Relaxed structures: P-3m1 SnS2(0001) on P-3m1 Ba5Ta4O15(0001)

7 cells of SnS2(0001) on 3 of Ba5Ta4O15(0001), with [5-4-10] along [1-100]; the film is strained by +3.3% and +3.3% in the plane and −2.9% along its normal. The learned potential PET-MAD placed the film on the substrate, for up to three pairs of terminations. DFT then relaxed up to 6 Å on each side of the interface, with the rest of the substrate held and the rest of the film rigid, and the same atoms of each slab alone.

The interface (30 Ba, 90 O, 56 S, 28 Sn and 24 Ta atoms), relaxed in r2SCAN+rVV10:
228
Lattice="0 10.0095 0 -8.6685 -5.0047 0 0 0 60.48" pbc="T T F"
Ba -8.667 -1.664 7.771
Ba -2.888 -1.664 7.771
Ba -5.778 3.341 7.771
O -7.263 -4.183 8.083
O -5.778 -1.631 8.09
O -7.197 0.809 8.087
O -4.373 0.821 8.083
O -1.418 0.809 8.087
O -8.667 3.374 8.09
O -2.888 3.374 8.09
O -4.308 5.813 8.087
O -1.484 5.826 8.083
Ta -5.781 0.002 8.933
Ta -0.002 0.002 8.933
Ta -2.891 5.006 8.933
Ba -5.78 -3.336 10.101
Ba -2.891 1.669 10.101
Ba -0.002 6.674 10.101
O -7.253 -0.853 10.403
O -4.303 -0.851 10.401
O -5.78 1.703 10.404
O -0.001 1.703 10.404
O -7.193 4.154 10.401
O -4.363 4.152 10.403
O -1.414 4.154 10.401
O -2.891 6.708 10.404
O -1.474 9.156 10.403
Ta -2.889 -1.667 11.447
Ta -5.779 3.337 11.447
Ta 0 3.337 11.447
O -7.224 -2.502 12.672
O -4.334 -2.502 12.672
Ba -5.779 0 12.672
O -2.889 0 12.672
Ba 0 0 12.672
O -7.224 2.502 12.672
O -4.334 2.502 12.672
O -1.445 2.502 12.672
O -5.779 5.005 12.672
Ba -2.889 5.005 12.672
O 0 5.005 12.672
O -1.445 7.507 12.672
Ta -5.779 -3.337 13.895
Ta -2.889 1.668 13.895
Ta 0 6.673 13.895
O -7.21 -4.162 14.924
O -5.779 -1.685 14.924
O -7.238 0.842 14.924
O -4.32 0.842 14.924
O -1.459 0.842 14.924
O -2.889 3.32 14.924
O -4.348 5.847 14.924
O -1.431 5.847 14.924
O 0 8.325 14.924
Ba -2.889 -1.668 15.169
Ba -5.779 3.337 15.169
Ba 0 3.337 15.169
Ta -5.779 0 16.373
Ta 0 0 16.373
Ta -2.889 5.005 16.373
O -7.203 -0.822 17.229
O -4.355 -0.822 17.229
O -1.424 -0.822 17.229
O -5.779 1.644 17.229
O 0 1.644 17.229
O -7.245 4.183 17.229
O -4.313 4.183 17.229
O -1.466 4.183 17.229
O -2.889 6.649 17.229
Ba -5.779 -3.337 17.758
Ba -2.889 1.668 17.758
Ba 0 6.673 17.758
Ba -2.889 -1.668 19.367
Ba -5.779 3.337 19.367
Ba 0 3.337 19.367
O -7.245 -4.183 19.896
O -5.779 -1.644 19.896
O -7.203 0.822 19.896
O -4.355 0.822 19.896
O -1.424 0.822 19.896
O -2.889 3.361 19.896
O -4.313 5.827 19.896
O -1.466 5.827 19.896
O 0 8.365 19.896
Ta -5.779 0 20.753
Ta 0 0 20.753
Ta -2.889 5.005 20.753
Ba -5.779 -3.337 21.957
Ba -2.889 1.668 21.957
Ba 0 6.673 21.957
O -7.238 -0.842 22.202
O -4.32 -0.842 22.202
O -1.459 -0.842 22.202
O -5.779 1.684 22.202
O 0 1.685 22.202
O -7.21 4.162 22.202
O -4.348 4.163 22.202
O -1.431 4.162 22.202
O -2.889 6.689 22.202
Ta -2.889 -1.668 23.23
Ta -5.779 3.337 23.23
Ta 0 3.337 23.23
O -7.224 -2.502 24.454
O -4.334 -2.502 24.454
Ba -5.779 0 24.454
O -2.889 0 24.454
Ba 0 0 24.454
O -7.224 2.502 24.454
O -4.334 2.502 24.454
O -1.445 2.502 24.454
O -5.779 5.005 24.454
Ba -2.889 5.005 24.454
O 0 5.005 24.454
O -1.445 7.507 24.454
Ta -5.779 -3.337 25.667
Ta -2.89 1.668 25.675
Ta 0 6.673 25.677
O -5.831 -1.701 26.72
O -4.285 0.809 26.722
O -7.219 0.901 26.719
O -1.447 0.887 26.719
O -2.934 3.306 26.722
O -7.169 5.81 26.72
O -1.391 5.801 26.717
O -4.337 5.901 26.723
O -0.062 8.312 26.72
Ba -8.666 -1.667 27.019
Ba -2.891 -1.67 27.025
Ba -5.78 3.338 27.025
Ta -5.776 0.011 28.187
Ta -0.018 -0.005 28.184
Ta -2.875 4.998 28.186
O -8.475 -3.387 29.028
O -4.482 -0.985 29.037
O -7.286 -0.622 29.028
O -7.38 4.016 29.031
O -4.383 4.366 29.037
O -2.667 6.62 29.033
O -1.512 -0.626 29.061
O -5.574 1.621 29.059
O -1.584 4.016 29.057
Ba -5.789 6.666 29.282
Ba -8.662 1.668 29.429
Ba -2.887 1.677 29.419
S -5.634 -3.216 32.549
S -8.113 -0.336 32.498
S -4.393 0.368 32.481
S -0.695 1.069 32.475
S -6.886 3.21 32.497
S -3.155 3.924 32.474
S -1.902 7.497 32.5
Sn -6.059 -1.052 33.93
Sn -2.334 -0.347 33.908
Sn -4.804 2.502 33.91
Sn -1.105 3.209 33.899
Sn -7.303 5.341 33.932
Sn -3.546 6.07 33.932
Sn -8.525 1.788 33.961
S -7.712 -2.504 35.328
S -3.984 -1.783 35.329
S -2.748 1.788 35.344
S -5.22 4.642 35.335
S -6.448 1.07 35.361
S -1.514 5.344 35.36
S -0.281 8.946 35.363
S -5.636 -3.219 38.289
S -8.113 -0.359 38.289
S -4.398 0.356 38.289
S -0.683 1.071 38.289
S -6.875 3.216 38.289
S -3.16 3.93 38.289
S -1.921 7.505 38.289
Sn -6.049 -1.074 39.711
Sn -2.334 -0.359 39.711
Sn -8.526 1.786 39.711
Sn -4.811 2.501 39.711
Sn -1.096 3.216 39.711
Sn -7.288 5.36 39.711
Sn -3.573 6.075 39.711
S -7.7 -2.504 41.133
S -3.985 -1.789 41.133
S -6.462 1.071 41.133
S -2.747 1.786 41.133
S -5.224 4.645 41.133
S -1.509 5.36 41.133
S -0.27 8.935 41.133
S -5.636 -3.219 44.047
S -8.113 -0.359 44.047
S -4.398 0.356 44.047
S -0.683 1.071 44.047
S -6.875 3.216 44.047
S -3.16 3.93 44.047
S -1.921 7.505 44.047
Sn -6.049 -1.074 45.468
Sn -2.334 -0.359 45.468
Sn -8.526 1.786 45.468
Sn -4.811 2.501 45.468
Sn -1.096 3.216 45.468
Sn -7.288 5.36 45.468
Sn -3.573 6.075 45.468
S -7.7 -2.504 46.89
S -3.985 -1.789 46.89
S -6.462 1.071 46.89
S -2.747 1.786 46.89
S -5.224 4.645 46.89
S -1.509 5.36 46.89
S -0.27 8.935 46.89
S -5.638 -3.216 49.818
S -8.115 -0.356 49.818
S -4.4 0.359 49.818
S -0.685 1.074 49.818
S -6.877 3.219 49.818
S -3.162 3.934 49.818
S -1.923 7.508 49.818
Sn -6.051 -1.073 51.24
Sn -2.336 -0.358 51.24
Sn -8.528 1.787 51.24
Sn -4.813 2.502 51.24
Sn -1.098 3.217 51.24
Sn -7.29 5.362 51.24
Sn -3.575 6.077 51.24
S -7.702 -2.503 52.661
S -3.987 -1.788 52.661
S -6.464 1.071 52.661
S -2.748 1.786 52.661
S -5.225 4.646 52.661
S -1.51 5.361 52.661
S -0.272 8.936 52.661

The strained slab of P-3m1 SnS2(0001) alone (56 S and 28 Sn atoms), relaxed in r2SCAN+rVV10:
84
Lattice="0 10.0095 0 -8.6685 -5.0047 0 0 0 33.6" pbc="T T F"
S -5.632 -3.207 6.73
S -8.109 -0.348 6.731
S -4.394 0.368 6.73
S -0.677 1.083 6.731
S -6.87 3.228 6.727
S -3.155 3.942 6.731
S -1.916 7.517 6.728
Sn -8.519 1.796 8.15
Sn -6.043 -1.064 8.152
Sn -2.328 -0.35 8.15
Sn -4.806 2.511 8.151
Sn -1.089 3.225 8.152
Sn -7.28 5.369 8.151
Sn -3.566 6.086 8.151
S -7.694 -2.498 9.574
S -3.98 -1.781 9.573
S -6.457 1.08 9.574
S -2.742 1.794 9.572
S -5.217 4.654 9.574
S -1.502 5.37 9.573
S -0.264 8.944 9.572
S -5.629 -3.215 12.502
S -8.106 -0.355 12.502
S -4.391 0.36 12.502
S -0.676 1.075 12.502
S -6.867 3.22 12.502
S -3.152 3.935 12.502
S -1.914 7.51 12.502
Sn -6.042 -1.07 13.923
Sn -2.327 -0.355 13.923
Sn -8.519 1.79 13.923
Sn -4.803 2.505 13.923
Sn -1.089 3.22 13.923
Sn -7.28 5.365 13.923
Sn -3.565 6.08 13.923
S -7.693 -2.5 15.345
S -3.978 -1.785 15.345
S -6.455 1.075 15.345
S -2.74 1.79 15.345
S -5.216 4.65 15.345
S -1.501 5.365 15.345
S -0.263 8.94 15.345
S -5.629 -3.215 18.259
S -8.106 -0.355 18.259
S -4.391 0.36 18.259
S -0.676 1.075 18.259
S -6.867 3.22 18.259
S -3.152 3.935 18.259
S -1.914 7.51 18.259
Sn -6.042 -1.07 19.681
Sn -2.327 -0.355 19.681
Sn -8.519 1.79 19.681
Sn -4.803 2.505 19.681
Sn -1.089 3.22 19.681
Sn -7.28 5.365 19.681
Sn -3.565 6.08 19.681
S -7.693 -2.5 21.102
S -3.978 -1.785 21.102
S -6.455 1.075 21.102
S -2.74 1.79 21.102
S -5.216 4.65 21.102
S -1.501 5.365 21.102
S -0.263 8.94 21.102
S -5.631 -3.212 24.03
S -8.108 -0.352 24.03
S -4.393 0.363 24.03
S -0.678 1.078 24.03
S -6.869 3.223 24.03
S -3.154 3.938 24.03
S -1.916 7.513 24.03
Sn -6.044 -1.069 25.452
Sn -2.329 -0.354 25.452
Sn -8.521 1.791 25.452
Sn -4.806 2.506 25.452
Sn -1.091 3.221 25.452
Sn -7.282 5.366 25.452
Sn -3.567 6.081 25.452
S -7.694 -2.499 26.873
S -3.979 -1.784 26.873
S -6.456 1.076 26.873
S -2.741 1.791 26.873
S -5.218 4.651 26.873
S -1.503 5.366 26.873
S -0.264 8.941 26.873
